Relaxed surfaces of CoCuPd8Zr9Pb9 (I-4m2)

Miller indices refer to the conventional cell with roughly a = 13.7 Å, c = 6.5 Å. A slab's termination, or an adsorbate's site, needn't be the most stable one. Unless it was free, the lattice is the bulk crystal's, which may come from another functional.

A (100) slab (2 Co, 2 Cu, 18 Pb, 16 Pd and 18 Zr atoms, net moment 0.1 μB), relaxed in r2SCAN:
56
Lattice="6.461 0 0 0 13.6525 0 0 0 26.3947" pbc="T T F"
Pb 1.445 2.317 7.214
Pb 1.445 11.336 7.214
Pb 1.508 6.826 7.258
Pd 3.21 0 7.579
Zr 4.837 6.826 7.633
Zr 4.779 2.315 7.654
Pd 3.301 4.559 7.689
Pd 3.301 9.094 7.689
Zr 4.779 11.338 7.654
Zr 1.655 0 9.69
Co 3.104 6.826 9.684
Pb 4.865 0 9.787
Pd 6.455 2.245 9.778
Zr 1.654 4.48 9.751
Pb 4.985 4.607 9.849
Cu 0.143 6.826 9.781
Pb 4.985 9.046 9.849
Zr 1.654 9.173 9.751
Pd 6.455 11.408 9.778
Pd 3.25 0 12.035
Pb 1.623 2.258 12.043
Pb 1.623 11.394 12.043
Zr 4.849 2.283 12.068
Pd 3.245 4.558 12.054
Pb 1.58 6.826 12.063
Zr 4.858 6.826 12.07
Pd 3.245 9.095 12.054
Zr 4.849 11.369 12.068
Zr 1.628 0 14.325
Pb 4.81 0 14.332
Pd 0.015 2.269 14.341
Zr 1.619 4.543 14.327
Zr 1.619 9.11 14.327
Pd 0.015 11.384 14.341
Pb 4.853 4.568 14.352
Pd 0.019 6.826 14.359
Pb 4.853 9.085 14.352
Pb 1.755 2.219 16.546
Pb 1.755 11.433 16.546
Cu 3.373 0 16.613
Zr 4.884 2.347 16.643
Pd 3.225 4.582 16.617
Pb 1.635 6.826 16.607
Pd 3.225 9.071 16.617
Zr 4.884 11.306 16.643
Co 6.334 0 16.71
Zr 4.885 6.826 16.705
Pd 0.071 2.267 18.706
Zr 1.549 4.511 18.741
Zr 1.549 9.141 18.741
Pd 0.071 11.385 18.706
Zr 1.606 0 18.762
Pd 6.441 6.826 18.816
Pb 4.738 0 19.137
Pb 4.675 4.509 19.18
Pb 4.675 9.143 19.18

A (110) slab (2 Co, 2 Cu, 18 Pb, 16 Pd and 18 Zr atoms, net moment 2.7 μB), relaxed in r2SCAN with the first 34 atoms held:
56
Lattice="6.461 0 0 3.2305 9.6538 0 0 0 34.2607" pbc="T T F"
Pb 1.676 1.608 12.301
Zr 4.83 1.606 12.299
Zr 1.615 4.827 12.289
Pb 4.846 4.827 12.3
Zr 4.862 8.047 12.299
Pb 8.015 8.046 12.301
Pd 0 0 13.885
Pd 3.227 3.24 13.932
Pd 6.464 6.414 13.932
Zr 1.615 1.597 15.52
Pb 4.846 1.608 15.52
Pb 1.615 4.827 15.52
Zr 4.846 4.827 15.52
Pb 4.846 8.046 15.52
Zr 8.076 8.057 15.52
Pd 6.464 3.24 17.107
Pd 3.227 6.414 17.107
Pd 3.23 0 17.154
Pb 1.554 1.608 18.739
Zr 4.862 1.606 18.74
Zr 1.615 4.827 18.75
Pb 4.846 4.827 18.739
Zr 4.83 8.047 18.74
Pb 8.137 8.046 18.739
Cu 0 0 20.346
Co 3.23 0 20.346
Pd 3.23 3.193 20.346
Pd 6.461 6.461 20.346
Zr 4.846 4.827 21.943
Zr 1.599 1.606 21.953
Pb 4.907 1.608 21.954
Pb 1.615 4.827 21.954
Pb 4.785 8.046 21.954
Zr 8.092 8.047 21.953
Pd 0 0 7.898
Pb 4.68 1.74 8.912
Pb 1.615 4.827 8.92
Pb 5.012 7.914 8.912
Zr 1.67 1.707 9.165
Zr 4.846 4.827 9.231
Zr 8.021 7.946 9.165
Co 0 0 10.618
Cu 3.23 0 10.686
Pd 6.45 3.188 10.727
Pd 3.241 6.466 10.727
Pd 3.23 0 23.496
Pd 6.437 3.254 23.577
Pd 3.254 6.399 23.577
Zr 4.769 1.603 25.078
Zr 1.615 4.827 25.079
Zr 4.923 8.05 25.078
Pb 1.41 1.425 25.324
Pb 4.846 4.827 25.345
Pb 8.282 8.229 25.324
Pd 3.103 3.134 26.547
Pd 6.588 6.52 26.547

A (211) slab (3 Co, 3 Cu, 27 Pb, 24 Pd and 27 Zr atoms, net moment 3.1 μB), relaxed in r2SCAN with the first 28 atoms held:
84
Lattice="10.1799 0 0 -3.0755 13.3289 0 0 0 27.583" pbc="T T F"
Pb 6.115 1.384 11.939
Pb 5.09 5.828 11.938
Pb 4.065 10.269 11.94
Pd 7.109 3.935 12.316
Pd 6.127 8.406 12.314
Pd 5.057 12.856 12.291
Zr 9.179 2.09 12.681
Zr 8.149 6.523 12.666
Zr 7.114 10.983 12.692
Co -1.025 9.104 13.048
Pb 2.037 2.792 13.417
Pb 1.032 7.196 13.375
Pb -0.032 11.717 13.46
Pd 4.098 0.941 13.775
Pd 3.071 5.357 13.81
Pd 2.003 9.803 13.782
Zr 4.065 7.948 14.149
Zr 5.09 3.496 14.157
Zr 3.04 12.373 14.166
Pb 8.143 4.2 14.897
Pb 7.098 8.684 14.938
Pb 6.112 13.046 14.856
Pd -1.025 6.792 15.249
Pd 0 2.312 15.284
Cu -2.05 11.217 15.267
Zr 2.041 0.448 15.627
Zr 1.001 4.901 15.634
Zr -0.019 9.359 15.645
Pb 7.378 1.705 7.746
Pb 6.353 6.056 7.713
Pb 5.271 10.542 7.653
Pd 7.214 8.66 7.982
Pd 6.207 13.07 8.027
Pd 8.442 4.246 8.064
Zr 0.162 2.299 8.308
Zr -0.897 6.811 8.338
Zr -1.947 11.219 8.374
Pb 3.086 2.989 8.637
Co 1.069 4.857 8.727
Pb 1.994 7.471 8.719
Pb 0.962 11.894 8.709
Pd 5.123 1.154 9.348
Pd 3.086 10.035 9.339
Pd 4.074 5.588 9.351
Zr 6.063 3.716 9.655
Zr 5.042 8.137 9.652
Zr 3.974 12.585 9.654
Pb -1.986 8.811 10.475
Pb -3.028 13.323 10.543
Pb -0.967 4.475 10.621
Pd 1.085 2.584 10.813
Cu 0.072 7.011 10.849
Pd -0.993 11.409 10.875
Zr 3.106 0.693 11.124
Zr 1.074 9.58 11.113
Zr 2.112 5.13 11.203
Pb 5.101 1.157 16.373
Pb 4.041 5.6 16.397
Pb 3.034 10.056 16.383
Pd 6.082 3.759 16.74
Pd 5.053 8.158 16.738
Pd 4.104 12.629 16.762
Zr 8.101 1.924 17.095
Zr 7.114 6.304 17.138
Zr 6.085 10.703 17.125
Co 6.917 13.327 17.558
Pb 1.084 2.58 17.841
Pb 0.061 7.023 17.819
Pb -0.955 11.48 17.78
Pd 3.143 0.712 18.321
Pd 2.086 5.151 18.329
Pd 1.071 9.607 18.329
Zr 2.067 12.175 18.549
Zr 4.12 3.267 18.573
Zr 3.075 7.726 18.556
Cu 9.161 2.042 19.523
Pb 6.969 3.857 19.523
Pb 5.887 8.388 19.535
Pd 7.132 11.035 19.525
Pd 8.115 6.527 19.56
Pb 4.906 12.855 19.621
Zr -0.214 4.581 19.701
Zr -1.238 9.078 19.718
Zr 0.923 0.225 19.862

A (101) slab (2 Co, 2 Cu, 18 Pb, 16 Pd and 18 Zr atoms, net moment 2 μB), relaxed in r2SCAN with the first 24 atoms held:
56
Lattice="10.1799 0 0 1.0252 10.1282 0 0 0 26.2094" pbc="T T F"
Zr 5.09 1.522 10.906
Zr 2.027 4.911 10.906
Zr 9.164 8.283 10.926
Pd 10.18 3.043 11.389
Pd 7.107 6.424 11.386
Pd 4.053 9.822 11.389
Pb 8.123 1.206 11.938
Pb 5.09 4.601 11.883
Pb 2.018 7.961 11.938
Zr 1.006 0.909 12.869
Zr 8.153 4.291 12.86
Zr 5.09 7.68 12.86
Pd 6.084 2.473 13.34
Pd 3.073 5.804 13.34
Cu 10.18 9.202 13.343
Pb 4.065 0.606 13.829
Pb 1.012 3.983 13.829
Pb 8.162 7.378 13.775
Zr 7.124 0.3 14.788
Zr 4.065 3.674 14.803
Zr 1.016 7.058 14.788
Pd 2.046 1.849 15.306
Pd 9.155 5.232 15.297
Pd 6.127 8.581 15.297
Pd 8.003 4.336 7.613
Pd 5.12 7.526 7.613
Cu 0.835 0.755 7.819
Pb 10.108 9.136 7.857
Pb 6.088 2.429 7.988
Pb 3.03 5.812 7.988
Zr 9.108 2.211 8.968
Zr 6.089 5.504 9.007
Zr 3.117 8.839 8.968
Pd 7.191 0.367 9.525
Pd 4.134 3.737 9.483
Pd 1.09 7.117 9.525
Pb 2.1 1.898 9.796
Pb 9.221 5.275 9.89
Pb 6.177 8.643 9.89
Co 11.188 10.113 10.339
Pb 0.018 0.016 15.716
Pb 7.145 3.396 15.74
Pb 4.099 6.767 15.74
Co 9.132 8.254 16.202
Zr 10.208 3.097 16.776
Zr 4.109 9.844 16.776
Zr 7.14 6.454 16.863
Pd 8.192 1.252 17.254
Pd 5.095 4.606 17.255
Pd 2.07 8.024 17.254
Pb 2.93 2.649 17.882
Pb 10.068 6.027 17.897
Pb 7.01 9.41 17.897
Zr 5.9 2.261 18.216
Zr 2.844 5.643 18.216
Zr 10.022 9.059 18.371

A (310) slab (3 Co, 3 Cu, 27 Pb, 24 Pd and 27 Zr atoms, net moment 5.9 μB), relaxed in r2SCAN with the first 28 atoms held:
84
Lattice="6.461 0 0 3.2305 21.5865 0 0 0 27.2583" pbc="T T F"
Zr 1.615 2.159 11.821
Pb 4.846 2.159 11.821
Pb 1.554 9.354 11.822
Zr 4.862 9.353 11.824
Pb 4.785 16.55 11.819
Zr 8.092 16.551 11.817
Pd 6.458 4.288 12.531
Pd 6.461 18.697 12.518
Pd 3.23 11.49 12.552
Zr 4.846 13.666 13.249
Zr 1.599 6.479 13.261
Pb 4.907 6.477 13.26
Pb 8.076 13.671 13.259
Pb 4.846 20.866 13.26
Zr 8.076 20.856 13.265
Pd 3.234 1.449 13.95
Co 3.23 8.635 13.979
Cu 6.461 8.635 13.979
Pd 3.234 15.82 14.008
Pb 1.615 3.598 14.7
Zr 4.846 3.603 14.71
Pb 4.907 10.792 14.698
Zr 8.06 10.79 14.698
Zr 4.846 18 14.693
Pb 8.076 17.99 14.698
Pd 3.23 5.779 15.407
Pd 6.458 12.981 15.428
Pd 3.23 20.159 15.441
Pb 4.712 3.531 7.372
Pb 7.92 10.731 7.357
Pb 4.785 17.941 7.413
Zr 7.99 17.873 7.744
Zr 1.442 3.408 7.771
Zr 4.662 10.625 7.773
Pd 6.498 5.699 8.31
Pd 3.253 12.848 8.31
Pd 6.579 20.117 8.355
Pb 8.072 15.073 8.733
Pb 1.564 0.642 8.752
Pb 4.763 7.846 8.759
Zr 4.822 15.153 8.937
Zr 4.858 0.81 8.959
Zr 1.612 8.009 8.975
Pd 3.182 2.862 9.719
Pd 6.419 10.065 9.699
Cu 3.272 17.253 9.704
Co 6.391 17.26 9.683
Zr 4.877 5.043 10.315
Zr 8.093 12.243 10.336
Pb 1.664 5.084 10.411
Pb 4.881 12.272 10.422
Pb 8.198 19.425 10.425
Zr 4.873 19.483 10.351
Pd 0.022 0.051 11.099
Pd 3.256 7.239 11.126
Pd 6.49 14.45 11.055
Pb 4.812 0.717 16.062
Pb 1.562 7.875 16.103
Pb 4.858 15.079 16.126
Zr 1.65 0.736 16.18
Zr 4.869 7.915 16.231
Zr 8.089 15.134 16.213
Pd 3.192 10.059 16.785
Pd 6.39 17.264 16.821
Pd 6.444 2.86 16.855
Zr 1.581 4.968 17.538
Zr 4.795 12.157 17.533
Zr 8.073 19.32 17.522
Pb 4.826 5.11 17.732
Pb 8.06 12.332 17.716
Pb 4.95 19.576 17.694
Pd 3.247 14.492 18.249
Cu 6.646 21.576 18.243
Pd 6.5 7.24 18.27
Co 9.474 21.539 18.324
Zr 4.72 2.174 18.806
Zr 1.449 9.46 18.776
Zr 4.659 16.711 18.811
Pb 1.447 1.863 19.295
Pb 4.481 9.148 19.287
Pb 7.765 16.442 19.298
Pd 2.987 4.143 19.555
Pd 6.19 11.349 19.564
Pd 3.038 18.723 19.56
